Relaxed structures from a DFT study of these cases:
- tetrakis(ethylmethylamido)hafnium adsorbed on a full inhibitor layer of (dimethylamino)trimethylsilane (bound by SiMe3(NMe2) → SiC5H14N* + ½ H2; 1.9 per nm²), less one molecule per cell, on bare Ru(0001)
- the reaction [C5H14NSi]* + Hf(NEtMe)4 → NEtMe* + [C5H14NSi]Hf(NEtMe)3* (Hf(NEtMe)4 = tetrakis(ethylmethylamido)hafnium) at a full inhibitor layer of (dimethylamino)trimethylsilane (bound by SiMe3(NMe2) → SiC5H14N* + ½ H2; 1.9 per nm²) on bare Ru(0001)
- the reaction Hf(NEtMe)4 → C12H31HfN4* + H* (by C-H scission; Hf(NEtMe)4 = tetrakis(ethylmethylamido)hafnium) at a full inhibitor layer of (dimethylamino)trimethylsilane (bound by SiMe3(NMe2) → SiC5H14N* + ½ H2; 1.9 per nm²), less one molecule per cell, on bare Ru(0001)
- the reaction Hf(NEtMe)4 → C12H31HfN4* + H* (by C-H scission; Hf(NEtMe)4 = tetrakis(ethylmethylamido)hafnium) at a full inhibitor layer of (dimethylamino)trimethylsilane (bound by SiMe3(NMe2) → SiC5H14N* + ½ H2; 1.9 per nm²) on bare Ru(0001)
- tetrakis(ethylmethylamido)hafnium adsorbed on a full inhibitor layer of (dimethylamino)trimethylsilane (bound by SiMe3(NMe2) → SiC5H14N* + ½ H2; 1.9 per nm²) on bare Ru(0001)
- the reaction Hf(NEtMe)4 → Hf(NEtMe)3* + NEtMe* (Hf(NEtMe)4 = tetrakis(ethylmethylamido)hafnium) at a full inhibitor layer of (dimethylamino)trimethylsilane (bound by SiMe3(NMe2) → SiC5H14N* + ½ H2; 1.9 per nm²) on bare Ru(0001)

They can include metastable forms and reference structures, such as a clean host or a free molecule. Learned potentials proposed many of the starting structures, and made any amorphous part.

A slab (C27H74HfN7Ru100Si3), relaxed in r2SCAN+rVV10 with the first 50 atoms held:
212
Lattice="13.485 0 0 -6.7425 11.6784 0 0 0 32.5" pbc="T T F"
Ru 0 1.557 6
Ru 2.697 1.557 6
Ru 5.394 1.557 6
Ru 8.091 1.557 6
Ru 10.788 1.557 6
Ru -1.349 3.893 6
Ru 1.348 3.893 6
Ru 4.045 3.893 6
Ru 6.742 3.893 6
Ru 9.439 3.893 6
Ru -2.697 6.229 6
Ru 0 6.229 6
Ru 2.697 6.229 6
Ru 5.394 6.229 6
Ru 8.091 6.229 6
Ru -4.046 8.564 6
Ru -1.349 8.564 6
Ru 1.348 8.564 6
Ru 4.045 8.564 6
Ru 6.742 8.564 6
Ru -5.394 10.9 6
Ru -2.697 10.9 6
Ru 0 10.9 6
Ru 2.697 10.9 6
Ru 5.394 10.9 6
Ru 1.348 0.779 8.126
Ru 4.045 0.779 8.126
Ru 6.742 0.779 8.126
Ru 9.439 0.779 8.126
Ru 12.136 0.779 8.126
Ru 0 3.114 8.126
Ru 2.697 3.114 8.126
Ru 5.394 3.114 8.126
Ru 8.091 3.114 8.126
Ru 10.788 3.114 8.126
Ru -1.349 5.45 8.126
Ru 1.348 5.45 8.126
Ru 4.045 5.45 8.126
Ru 6.742 5.45 8.126
Ru 9.439 5.45 8.126
Ru -2.697 7.786 8.126
Ru 0 7.786 8.126
Ru 2.697 7.786 8.126
Ru 5.394 7.786 8.126
Ru 8.091 7.786 8.126
Ru -4.046 10.121 8.126
Ru -1.349 10.121 8.126
Ru 1.348 10.121 8.126
Ru 4.045 10.121 8.126
Ru 6.742 10.121 8.126
Ru 5.382 1.57 10.242
Ru 8.103 1.554 10.237
Ru 10.795 1.562 10.248
Ru -1.35 3.896 10.229
Ru 6.737 3.898 10.235
Ru -4.058 8.556 10.236
Ru -1.346 8.557 10.24
Ru 4.046 8.563 10.24
Ru 6.744 8.559 10.245
Ru 0.014 10.881 10.249
Ru 5.397 10.903 10.247
Ru -0.003 1.565 10.253
Ru 2.701 1.558 10.253
Ru 1.341 3.901 10.257
Ru 4.051 3.887 10.255
Ru 9.45 3.902 10.253
Ru -2.699 6.227 10.26
Ru 0.001 6.224 10.255
Ru 2.691 6.229 10.26
Ru 5.404 6.232 10.252
Ru 8.08 6.234 10.257
Ru 1.344 8.573 10.26
Ru -5.392 10.901 10.257
Ru -2.696 10.892 10.257
Ru 2.694 10.892 10.252
Ru 1.335 0.789 12.322
Ru 4.067 0.763 12.308
Ru 6.735 0.783 12.27
Ru 9.486 0.79 12.278
Ru 12.109 0.754 12.3
Ru 2.676 3.13 12.322
Ru 8.152 3.095 12.278
Ru 10.805 3.124 12.297
Ru 5.434 3.17 12.337
Ru -1.348 5.447 12.307
Ru 9.473 5.43 12.291
Ru 1.342 5.499 12.311
Ru 4.008 5.487 12.283
Ru -2.688 7.767 12.304
Ru -0.003 7.764 12.293
Ru 2.713 7.776 12.292
Ru 5.395 7.789 12.297
Ru -4.055 10.088 12.316
Ru 4.081 10.107 12.28
Ru 6.706 10.142 12.288
Ru -1.313 10.173 12.328
Ru 0.035 3.09 12.369
Ru 6.727 5.407 12.385
Ru 8.099 7.801 12.383
Ru 1.388 10.112 12.41
C 1.205 2.408 14.039
C -1.159 11.528 14.03
H 6.328 0.74 14.118
N 6.135 4.158 14.089
C -4.312 8.6 14.122
H -3.798 9.645 14.14
H 1.418 1.284 14.213
H 2.222 2.897 14.249
H 8.153 3.387 14.28
H -3.457 7.931 14.397
H 4.649 0.293 14.458
H 4.324 5.15 14.501
H 5.968 9.702 14.703
N 1.423 10.254 14.749
H 8.656 0.648 14.799
C 7.181 3.456 14.826
H -1.594 5.451 14.825
H 3.297 11.225 14.794
H 11.511 1.823 15.033
C 5.14 4.641 15.046
H 0.809 5.919 14.981
H -0.922 8.051 14.959
H 1.459 8.144 14.981
H 3.039 8.931 14.978
H 6.886 2.446 15.124
H 5.804 8.019 15.134
C 2.285 11.372 15.189
H 4.154 2.747 15.317
C 2.002 9.024 15.323
Si -0.291 10.465 15.281
H 9.176 6.133 15.474
H 7.424 6.209 15.503
C 6.252 8.961 15.469
H 12.589 0.558 15.6
Si 8.1 8.909 15.605
H -4.99 11.264 15.609
Si 0.275 2.718 15.662
H 7.447 4.005 15.739
H -2.256 4.07 15.702
H 5.606 5.417 15.672
C -1.042 8.824 15.724
C 12.275 1.592 15.782
C -1.518 4.871 15.768
H -2.114 9.008 15.825
C 4.545 3.561 15.936
N -0.194 4.349 15.99
C 0.806 5.393 15.954
H 1.81 4.985 16.1
C 8.311 6.258 16.137
H 2.337 11.427 16.287
H 1.993 9.063 16.426
H 5.796 9.28 16.413
C -4.849 10.514 16.397
H 3.722 3.97 16.526
H 3.935 7.504 16.544
H 5.277 3.143 16.632
H -1.799 5.547 16.592
H 0.622 6.142 16.741
H -0.664 8.46 16.685
H -3.791 10.546 16.67
H 6.837 0.756 16.823
H 2.256 1.601 16.807
H 11.827 1.645 16.781
H -2.997 7.441 16.817
H 8.313 5.432 16.854
N 8.368 7.561 16.859
C -0.267 11.408 16.925
C 1.444 2.273 17.09
H 4.82 6.182 17.304
H -5.446 10.835 17.252
H -1.293 11.462 17.306
H 1.887 3.171 17.525
C 4.205 7.069 17.513
C -3.798 7.629 17.534
H 3.978 9.746 17.697
H 0.34 10.909 17.687
H 7.774 3.384 17.761
H 0.864 1.788 17.882
H 3.294 6.69 17.994
H -3.654 8.603 17.995
H -3.724 6.863 18.314
N 4.936 8.004 18.362
Hf 6.827 7.367 18.551
C 4.209 9.231 18.643
C 7.865 3.29 18.845
H 2.176 8.468 18.852
H 7.023 10.127 18.986
H 8.789 2.748 19.061
H 5.162 4.016 19.115
H 7.033 2.68 19.199
H 8.778 5.205 19.196
H 4.865 9.893 19.212
N 6.706 5.483 19.261
H -3.949 10.337 19.293
C 2.916 9.029 19.426
C 7.882 4.659 19.52
C 5.477 4.86 19.739
H 2.476 9.999 19.67
H 4.667 5.589 19.752
H 1.88 0.055 19.86
C 7.511 9.885 19.942
N 7.656 8.435 20.027
C -4.672 10.673 20.038
H 3.109 8.491 20.357
H 7.994 4.517 20.608
H 6.821 10.235 20.727
H 5.609 4.49 20.765
H -4.219 10.574 21.025
H 8.197 6.888 21.323
C 8.26 7.975 21.261
H -4.168 8.257 21.335
H 7.743 8.393 22.136

A slab (C15H42N3Ru100Si3), relaxed in r2SCAN+rVV10 with the first 50 atoms held:
163
Lattice="13.485 0 0 -6.7425 11.6784 0 0 0 25" pbc="T T F"
Ru 0 1.557 6
Ru 2.697 1.557 6
Ru 5.394 1.557 6
Ru 8.091 1.557 6
Ru 10.788 1.557 6
Ru -1.349 3.893 6
Ru 1.348 3.893 6
Ru 4.045 3.893 6
Ru 6.742 3.893 6
Ru 9.439 3.893 6
Ru -2.697 6.229 6
Ru 0 6.229 6
Ru 2.697 6.229 6
Ru 5.394 6.229 6
Ru 8.091 6.229 6
Ru -4.046 8.564 6
Ru -1.349 8.564 6
Ru 1.348 8.564 6
Ru 4.045 8.564 6
Ru 6.742 8.564 6
Ru -5.394 10.9 6
Ru -2.697 10.9 6
Ru 0 10.9 6
Ru 2.697 10.9 6
Ru 5.394 10.9 6
Ru 1.348 0.779 8.126
Ru 4.045 0.779 8.126
Ru 6.742 0.779 8.126
Ru 9.439 0.779 8.126
Ru 12.136 0.779 8.126
Ru 0 3.114 8.126
Ru 2.697 3.114 8.126
Ru 5.394 3.114 8.126
Ru 8.091 3.114 8.126
Ru 10.788 3.114 8.126
Ru -1.349 5.45 8.126
Ru 1.348 5.45 8.126
Ru 4.045 5.45 8.126
Ru 6.742 5.45 8.126
Ru 9.439 5.45 8.126
Ru -2.697 7.786 8.126
Ru 0 7.786 8.126
Ru 2.697 7.786 8.126
Ru 5.394 7.786 8.126
Ru 8.091 7.786 8.126
Ru -4.046 10.121 8.126
Ru -1.349 10.121 8.126
Ru 1.348 10.121 8.126
Ru 4.045 10.121 8.126
Ru 6.742 10.121 8.126
Ru 2.702 1.56 10.248
Ru 5.389 1.57 10.246
Ru 8.101 1.562 10.243
Ru -1.351 3.894 10.237
Ru 8.09 6.23 10.244
Ru -4.054 8.555 10.229
Ru -1.347 8.553 10.239
Ru 4.042 8.564 10.245
Ru 6.741 8.561 10.243
Ru -5.394 10.894 10.25
Ru 0.011 10.886 10.249
Ru 5.395 10.902 10.248
Ru -0.006 1.565 10.253
Ru 10.791 1.566 10.259
Ru 1.344 3.901 10.254
Ru 4.052 3.898 10.254
Ru 6.743 3.89 10.252
Ru 9.44 3.894 10.255
Ru -2.7 6.229 10.268
Ru 0.004 6.227 10.262
Ru 2.699 6.227 10.26
Ru 5.39 6.229 10.253
Ru 1.341 8.571 10.263
Ru -2.698 10.891 10.255
Ru 2.69 10.894 10.254
Ru 1.337 0.785 12.311
Ru 4.074 0.754 12.305
Ru 6.725 0.808 12.292
Ru 9.471 0.804 12.288
Ru 12.11 0.753 12.302
Ru 2.696 3.124 12.323
Ru 8.1 3.127 12.302
Ru 10.785 3.116 12.3
Ru 5.409 3.161 12.301
Ru -1.34 5.444 12.32
Ru 6.746 5.443 12.296
Ru 9.439 5.412 12.301
Ru 1.36 5.497 12.318
Ru 4.06 5.457 12.305
Ru -2.71 7.785 12.327
Ru -0.004 7.777 12.29
Ru 2.71 7.774 12.294
Ru 5.394 7.78 12.301
Ru -4.063 10.092 12.316
Ru 4.078 10.121 12.282
Ru 6.704 10.144 12.284
Ru -1.314 10.172 12.326
Ru 0.043 3.073 12.36
Ru 8.092 7.787 12.355
Ru 1.381 10.108 12.409
C 1.265 2.35 13.989
C -4.267 8.527 14.017
C -1.173 11.519 14.028
H 6.307 0.733 14.155
H 1.452 1.218 14.185
H 2.305 2.81 14.208
H -4.029 9.655 14.172
H -3.287 8.006 14.277
H -1.169 5.283 14.413
H 4.636 0.27 14.469
H 1.318 5.667 14.674
N 1.409 10.246 14.722
H 8.571 0.659 14.793
H 3.252 11.279 14.759
H 5.992 7.376 14.892
H -0.895 8.006 14.914
H 5.991 9.142 14.9
H 1.502 8.139 14.959
H 3.068 8.961 14.952
H 11.566 2.017 15.165
H 7.585 5.589 15.231
C 2.239 11.392 15.163
H 9.302 5.207 15.289
C 2.03 9.03 15.296
Si -0.313 10.425 15.284
C 6.348 8.257 15.439
C -1.143 4.987 15.507
H 12.576 0.655 15.62
Si 8.204 8.292 15.636
Si 0.429 2.705 15.652
H -1.982 4.311 15.663
C 1.203 5.319 15.731
C -1.005 8.75 15.708
C 12.358 1.704 15.85
N 0.103 4.397 15.874
C 8.453 5.568 15.896
H -2.075 8.848 15.911
H 2.151 4.865 16.024
H -1.312 5.92 16.053
H -5.299 10.674 16.123
H 1.04 6.218 16.338
H 2.304 11.436 16.258
H 5.891 8.248 16.435
H 2.03 9.067 16.396
N 8.688 6.872 16.481
H -0.532 8.378 16.622
H 8.26 4.822 16.678
C -4.904 9.811 16.669
H 6.77 0.725 16.795
H 2.653 2.682 16.795
H -3.839 9.989 16.831
H 1.834 1.132 16.943
H 11.987 1.755 16.877
C -0.31 11.371 16.908
C 1.679 2.214 16.959
H -2.831 6.525 17.224
H -1.337 11.404 17.286
C -3.826 6.857 17.552
H -5.4 9.778 17.642
H 0.303 10.892 17.676
H 1.334 2.489 17.959
H -3.719 7.849 17.99
H 9.335 6.173 18.347

A slab (C22H60HfN6Ru100Si2), relaxed in r2SCAN+rVV10 with the first 50 atoms held:
191
Lattice="13.485 0 0 -6.7425 11.6784 0 0 0 27.5" pbc="T T F"
Ru 0 1.557 6
Ru 2.697 1.557 6
Ru 5.394 1.557 6
Ru 8.091 1.557 6
Ru 10.788 1.557 6
Ru -1.349 3.893 6
Ru 1.348 3.893 6
Ru 4.045 3.893 6
Ru 6.742 3.893 6
Ru 9.439 3.893 6
Ru -2.697 6.229 6
Ru 0 6.229 6
Ru 2.697 6.229 6
Ru 5.394 6.229 6
Ru 8.091 6.229 6
Ru -4.046 8.564 6
Ru -1.349 8.564 6
Ru 1.348 8.564 6
Ru 4.045 8.564 6
Ru 6.742 8.564 6
Ru -5.394 10.9 6
Ru -2.697 10.9 6
Ru 0 10.9 6
Ru 2.697 10.9 6
Ru 5.394 10.9 6
Ru 1.348 0.779 8.126
Ru 4.045 0.779 8.126
Ru 6.742 0.779 8.126
Ru 9.439 0.779 8.126
Ru 12.136 0.779 8.126
Ru 0 3.114 8.126
Ru 2.697 3.114 8.126
Ru 5.394 3.114 8.126
Ru 8.091 3.114 8.126
Ru 10.788 3.114 8.126
Ru -1.349 5.45 8.126
Ru 1.348 5.45 8.126
Ru 4.045 5.45 8.126
Ru 6.742 5.45 8.126
Ru 9.439 5.45 8.126
Ru -2.697 7.786 8.126
Ru 0 7.786 8.126
Ru 2.697 7.786 8.126
Ru 5.394 7.786 8.126
Ru 8.091 7.786 8.126
Ru -4.046 10.121 8.126
Ru -1.349 10.121 8.126
Ru 1.348 10.121 8.126
Ru 4.045 10.121 8.126
Ru 6.742 10.121 8.126
Ru 2.697 1.564 10.232
Ru 5.396 1.56 10.25
Ru 8.09 1.559 10.249
Ru 1.344 3.891 10.246
Ru 4.047 3.893 10.244
Ru 2.683 6.23 10.245
Ru 5.408 6.232 10.247
Ru -1.355 8.558 10.224
Ru 4.043 8.568 10.233
Ru -5.381 10.907 10.238
Ru 2.69 10.9 10.247
Ru 5.386 10.907 10.242
Ru 0.006 1.569 10.253
Ru 10.786 1.559 10.254
Ru -1.339 3.885 10.265
Ru 6.755 3.905 10.251
Ru 9.43 3.909 10.261
Ru -2.718 6.231 10.264
Ru -0.004 6.226 10.254
Ru 8.08 6.23 10.306
Ru -4.053 8.543 10.261
Ru 6.747 8.545 10.267
Ru 1.341 8.574 10.257
Ru -2.689 10.885 10.258
Ru 0.004 10.882 10.252
Ru 1.318 0.765 12.326
Ru 4.016 0.783 12.276
Ru 6.727 0.775 12.302
Ru 9.448 0.789 12.278
Ru 12.138 0.777 12.321
Ru 2.711 3.099 12.267
Ru 5.376 3.088 12.277
Ru 8.09 3.093 12.284
Ru 10.788 3.103 12.282
Ru 4.005 5.448 12.278
Ru -1.328 5.476 12.284
Ru 1.321 5.491 12.289
Ru -2.665 7.798 12.291
Ru -0.019 7.769 12.289
Ru 2.689 7.784 12.269
Ru 5.364 7.812 12.272
Ru -4.024 10.111 12.292
Ru 4.054 10.096 12.268
Ru 6.735 10.146 12.261
Ru -1.337 10.152 12.348
Ru 0.056 3.142 12.411
Ru 9.487 5.409 12.43
Ru 1.407 10.104 12.405
Ru 6.639 5.389 12.479
Ru 8.064 7.862 12.462
C 0.134 0.284 14.085
C -1.047 11.359 14.115
H 6.38 0.617 14.182
H 12.542 0.661 14.243
H 3.974 5.105 14.255
H 4.66 6.767 14.331
H 10.521 3.14 14.446
H -4.58 10.246 14.448
H 8.786 3.206 14.531
H 6.008 9.15 14.543
H 6.842 10.928 14.464
H 4.766 0.067 14.557
H 5.327 3.214 14.56
N 9.659 5.078 14.604
H -1.863 5.935 14.635
N 6.025 5.223 14.708
N 7.978 8.331 14.687
H 3.364 11.291 14.723
H 8.644 0.608 14.814
N 0.528 3.048 14.844
H 2.504 3.785 14.756
H 1.244 5.031 14.85
C 4.679 5.786 14.822
H -3.498 8.897 14.806
N 1.564 10.189 14.759
H 3.43 1.654 14.862
Hf 7.913 6.228 14.855
H 3.27 8.968 14.924
C 9.688 3.666 14.966
H -1.12 4.299 15.034
H -0.733 7.928 14.954
H 1.736 8.09 14.961
C -4.485 9.299 15.035
H 6.987 3.385 15.147
C 6 3.842 15.189
C 1.544 4.036 15.213
C -2.801 5.917 15.215
H -3.13 6.965 15.188
C 2.365 11.36 15.171
Si 0.98 1.378 15.336
H 6.116 7.625 15.333
C 6.638 8.594 15.258
C 2.241 8.996 15.302
Si -0.138 10.325 15.357
H -1.432 2.614 15.452
C -0.711 3.424 15.523
C 2.813 1.272 15.677
C -0.772 8.628 15.793
H 3.09 0.231 15.862
H 3.024 6.324 16.045
H -1.814 8.717 16.113
H -4.514 9.589 16.094
H 5.628 3.767 16.219
C 4.042 5.959 16.198
H 1.665 4.088 16.308
H -2.593 5.651 16.255
H 2.469 11.407 16.265
H 2.268 9.018 16.403
C 9.724 3.341 16.451
H 3.037 1.833 16.591
H 9.649 2.259 16.584
H -0.535 3.65 16.585
H -0.209 8.216 16.635
C 6.571 9.229 16.633
H 6.912 10.261 16.617
H 3.978 5.03 16.767
H 4.581 6.696 16.796
H 6.909 0.635 16.869
H 10.639 3.67 16.943
H 8.886 3.824 16.951
N 7.958 6.221 16.989
H 5.528 9.238 16.96
C -0.121 11.266 16.991
H 12.687 0.902 17.103
C 0.273 1.112 17.074
H -3.875 7.543 17.086
H 6.139 5.292 17.36
H 7.153 8.669 17.365
H -1.136 11.256 17.402
H 0.792 0.282 17.56
H 0.459 1.993 17.696
C 9.008 6.899 17.73
H 0.535 10.817 17.742
C 6.936 5.771 17.921
H 9.704 6.21 18.234
H 6.478 6.649 18.419
H 8.587 7.544 18.52
H 7.732 3.859 18.622
C 7.38 4.809 19.026
H 8.174 5.23 19.644
H 6.533 4.597 19.683

A slab (C22H60HfN6Ru100Si2), relaxed in r2SCAN+rVV10 with the first 50 atoms held:
191
Lattice="13.485 0 0 -6.7425 11.6784 0 0 0 27.5" pbc="T T F"
Ru 0 1.557 6
Ru 2.697 1.557 6
Ru 5.394 1.557 6
Ru 8.091 1.557 6
Ru 10.788 1.557 6
Ru -1.349 3.893 6
Ru 1.348 3.893 6
Ru 4.045 3.893 6
Ru 6.742 3.893 6
Ru 9.439 3.893 6
Ru -2.697 6.229 6
Ru 0 6.229 6
Ru 2.697 6.229 6
Ru 5.394 6.229 6
Ru 8.091 6.229 6
Ru -4.046 8.564 6
Ru -1.349 8.564 6
Ru 1.348 8.564 6
Ru 4.045 8.564 6
Ru 6.742 8.564 6
Ru -5.394 10.9 6
Ru -2.697 10.9 6
Ru 0 10.9 6
Ru 2.697 10.9 6
Ru 5.394 10.9 6
Ru 1.348 0.779 8.126
Ru 4.045 0.779 8.126
Ru 6.742 0.779 8.126
Ru 9.439 0.779 8.126
Ru 12.136 0.779 8.126
Ru 0 3.114 8.126
Ru 2.697 3.114 8.126
Ru 5.394 3.114 8.126
Ru 8.091 3.114 8.126
Ru 10.788 3.114 8.126
Ru -1.349 5.45 8.126
Ru 1.348 5.45 8.126
Ru 4.045 5.45 8.126
Ru 6.742 5.45 8.126
Ru 9.439 5.45 8.126
Ru -2.697 7.786 8.126
Ru 0 7.786 8.126
Ru 2.697 7.786 8.126
Ru 5.394 7.786 8.126
Ru 8.091 7.786 8.126
Ru -4.046 10.121 8.126
Ru -1.349 10.121 8.126
Ru 1.348 10.121 8.126
Ru 4.045 10.121 8.126
Ru 6.742 10.121 8.126
Ru -0.002 1.576 10.223
Ru 8.094 1.56 10.243
Ru -1.342 3.895 10.246
Ru 1.343 3.892 10.24
Ru 4.045 3.896 10.247
Ru 9.421 3.909 10.248
Ru 5.409 6.23 10.248
Ru -1.35 8.559 10.226
Ru 4.042 8.567 10.238
Ru -5.389 10.899 10.244
Ru 2.687 10.897 10.248
Ru 10.792 1.547 10.262
Ru 2.697 1.558 10.26
Ru 5.39 1.562 10.251
Ru 6.754 3.904 10.255
Ru -2.717 6.237 10.258
Ru 0.003 6.23 10.256
Ru 2.688 6.23 10.253
Ru 8.084 6.23 10.299
Ru -4.051 8.548 10.26
Ru 6.747 8.546 10.259
Ru 1.339 8.573 10.259
Ru -2.686 10.887 10.257
Ru 0.005 10.882 10.253
Ru 5.391 10.911 10.256
Ru 1.339 0.788 12.312
Ru 4.032 0.774 12.295
Ru 6.729 0.788 12.293
Ru 9.445 0.779 12.275
Ru 12.134 0.783 12.338
Ru 2.717 3.125 12.286
Ru 5.368 3.101 12.283
Ru 8.087 3.096 12.281
Ru 10.772 3.101 12.269
Ru -1.315 5.467 12.285
Ru 1.339 5.455 12.298
Ru 4.003 5.451 12.287
Ru -2.668 7.804 12.285
Ru -0.01 7.778 12.287
Ru 2.689 7.783 12.275
Ru 5.37 7.814 12.277
Ru -4.043 10.128 12.287
Ru 4.069 10.109 12.273
Ru 6.72 10.119 12.272
Ru 0.023 3.106 12.381
Ru 9.511 5.407 12.42
Ru 1.395 10.107 12.411
Ru -1.331 10.154 12.35
Ru 6.657 5.39 12.474
Ru 8.077 7.877 12.46
C 0.079 1.741 14.037
H 0.867 0.871 14.123
C -1.107 11.437 14.087
H 6.336 0.69 14.151
H 12.58 1.183 14.257
H 10.74 3.134 14.318
H 4.035 5.28 14.387
H 4.857 6.864 14.382
H 4.703 0.173 14.526
H 8.963 3.162 14.513
H 5.322 3.258 14.54
H -1.513 5.229 14.459
H -4.319 10.122 14.518
N 9.856 5.05 14.57
H 1.068 4.904 14.74
N 6.128 5.23 14.675
N 8.08 8.302 14.676
H -3.325 8.653 14.691
H 6.777 9.963 14.697
H 3.36 11.29 14.718
H 8.669 0.656 14.777
Hf 8.042 6.167 14.821
H -2.398 6.738 14.816
H 5.991 8.411 14.814
N 1.521 10.248 14.753
C 9.889 3.623 14.883
C 4.839 5.893 14.891
H 3.195 8.985 14.92
C -2.384 5.667 15.007
H 1.642 8.142 14.993
C -4.253 9.123 15.019
H 2.923 2.912 15.069
H 7.013 3.346 15.077
C 6.047 3.849 15.149
H -0.768 8.049 15.055
C 6.861 8.964 15.18
C 2.358 11.399 15.152
C 2.171 9.043 15.309
Si -0.179 10.443 15.359
H 2.849 1.251 15.637
Si 0.601 2.336 15.766
C 2.474 2.26 15.828
C 0.823 5.051 15.8
H 0.222 5.965 15.873
C -0.803 8.768 15.877
H -2.176 5.488 16.067
H -4.188 9.329 16.096
H 5.697 3.788 16.187
H -1.834 8.849 16.226
H 2.453 11.461 16.246
C 10.096 3.256 16.345
N 0.096 3.907 16.321
H 1.762 5.221 16.347
C 4.358 6.143 16.314
H 3.405 6.671 16.251
H 2.214 9.086 16.409
H 9.89 2.192 16.48
H 0.1 0.08 16.554
H 11.12 3.445 16.658
H -3.678 7.186 16.716
H -0.206 8.387 16.711
C 6.761 9.111 16.695
H 6.941 0.814 16.771
H 2.83 2.584 16.812
C -0.117 1.075 16.948
H 4.188 5.226 16.882
N 8.065 6.007 16.926
H 5.06 6.775 16.86
H 5.789 9.541 16.946
C -0.13 11.464 16.942
H 12.28 1.158 17.022
H 9.411 3.832 16.966
H 7.525 9.768 17.111
H 6.851 8.136 17.174
H -1.146 11.512 17.347
H 6.29 5.126 17.531
C 9.216 6.688 17.491
C -0.194 4.106 17.731
H 0.506 11.027 17.717
H -0.795 5.016 17.865
H 0.301 1.133 17.956
C 7.185 5.545 17.983
H 9.91 6.016 18.017
H -0.756 3.271 18.145
H 8.913 7.472 18.207
H 0.72 4.235 18.335
H 7.964 3.56 18.437
H 6.849 6.41 18.589
C 7.753 4.502 18.947
H 8.669 4.84 19.434
H 7.022 4.298 19.732

A slab (C10H28N2Ru100Si2), relaxed in r2SCAN+rVV10 with the first 50 atoms held:
142
Lattice="13.485 0 0 -6.7425 11.6784 0 0 0 25" pbc="T T F"
Ru 0 1.557 6
Ru 2.697 1.557 6
Ru 5.394 1.557 6
Ru 8.091 1.557 6
Ru 10.788 1.557 6
Ru -1.349 3.893 6
Ru 1.348 3.893 6
Ru 4.045 3.893 6
Ru 6.742 3.893 6
Ru 9.439 3.893 6
Ru -2.697 6.229 6
Ru 0 6.229 6
Ru 2.697 6.229 6
Ru 5.394 6.229 6
Ru 8.091 6.229 6
Ru -4.046 8.564 6
Ru -1.349 8.564 6
Ru 1.348 8.564 6
Ru 4.045 8.564 6
Ru 6.742 8.564 6
Ru -5.394 10.9 6
Ru -2.697 10.9 6
Ru 0 10.9 6
Ru 2.697 10.9 6
Ru 5.394 10.9 6
Ru 1.348 0.779 8.126
Ru 4.045 0.779 8.126
Ru 6.742 0.779 8.126
Ru 9.439 0.779 8.126
Ru 12.136 0.779 8.126
Ru 0 3.114 8.126
Ru 2.697 3.114 8.126
Ru 5.394 3.114 8.126
Ru 8.091 3.114 8.126
Ru 10.788 3.114 8.126
Ru -1.349 5.45 8.126
Ru 1.348 5.45 8.126
Ru 4.045 5.45 8.126
Ru 6.742 5.45 8.126
Ru 9.439 5.45 8.126
Ru -2.697 7.786 8.126
Ru 0 7.786 8.126
Ru 2.697 7.786 8.126
Ru 5.394 7.786 8.126
Ru 8.091 7.786 8.126
Ru -4.046 10.121 8.126
Ru -1.349 10.121 8.126
Ru 1.348 10.121 8.126
Ru 4.045 10.121 8.126
Ru 6.742 10.121 8.126
Ru 0 1.573 10.224
Ru 5.393 1.568 10.249
Ru 8.096 1.56 10.248
Ru 6.74 3.893 10.249
Ru -1.346 8.557 10.226
Ru 6.741 8.561 10.248
Ru -5.389 10.9 10.25
Ru -2.693 10.887 10.247
Ru 5.389 10.899 10.249
Ru 2.694 1.56 10.27
Ru 10.784 1.556 10.268
Ru -1.344 3.888 10.253
Ru 1.343 3.89 10.258
Ru 4.045 3.895 10.251
Ru 9.435 3.898 10.251
Ru -2.704 6.23 10.255
Ru 0 6.231 10.259
Ru 2.699 6.231 10.259
Ru 5.394 6.229 10.251
Ru 8.09 6.227 10.252
Ru -4.043 8.566 10.255
Ru 1.339 8.568 10.26
Ru 4.042 8.566 10.252
Ru 0.008 10.889 10.251
Ru 2.686 10.893 10.254
Ru 1.352 0.773 12.325
Ru 4.045 0.765 12.312
Ru 6.723 0.805 12.296
Ru 9.451 0.799 12.296
Ru 12.127 0.773 12.329
Ru 2.737 3.137 12.302
Ru 8.107 3.125 12.305
Ru 10.738 3.126 12.296
Ru 5.379 3.153 12.304
Ru -1.355 5.45 12.312
Ru 1.353 5.444 12.315
Ru 6.742 5.445 12.302
Ru 4.049 5.451 12.304
Ru 9.435 5.455 12.302
Ru -2.712 7.793 12.294
Ru -0.021 7.783 12.287
Ru 2.715 7.776 12.293
Ru 5.393 7.789 12.305
Ru 8.095 7.791 12.305
Ru -4.069 10.095 12.3
Ru 4.072 10.112 12.288
Ru 6.746 10.072 12.293
Ru -1.347 10.164 12.335
Ru -0.002 3.104 12.389
Ru 1.372 10.099 12.412
C -0.003 1.613 13.945
C -1.188 11.516 14.029
H 6.312 0.705 14.171
H 0.903 0.911 14.162
H 12.569 0.918 14.163
H 4.628 0.272 14.474
H -1.398 5.43 14.479
H 1.062 5.586 14.475
N 1.35 10.165 14.716
H -0.92 7.923 14.797
H 3.201 11.181 14.81
H 8.528 0.569 14.851
H 1.407 8.052 14.919
H 2.986 8.849 14.956
C 2.184 11.29 15.202
C 1.943 8.929 15.28
Si -0.385 10.344 15.251
C -1.322 4.98 15.509
C 1.054 5.135 15.508
Si 0.021 2.553 15.611
H -2.184 4.325 15.623
H 1.996 4.606 15.635
C -1.155 8.674 15.557
H -2.244 8.781 15.553
H 2.484 2.257 15.714
N -0.083 4.284 15.692
H 11.108 1.977 15.905
H -1.411 5.829 16.197
H 1.02 5.993 16.193
H 2.231 11.303 16.298
C 1.646 2.077 16.395
H 1.92 8.947 16.38
C 12.01 1.896 16.52
H -0.851 8.297 16.539
H 1.642 1.007 16.622
H 12.154 0.835 16.742
H 6.687 0.56 16.873
C -0.388 11.2 16.922
H 1.831 2.622 17.323
H -1.415 11.2 17.3
H 11.835 2.424 17.459
H 0.226 10.677 17.661
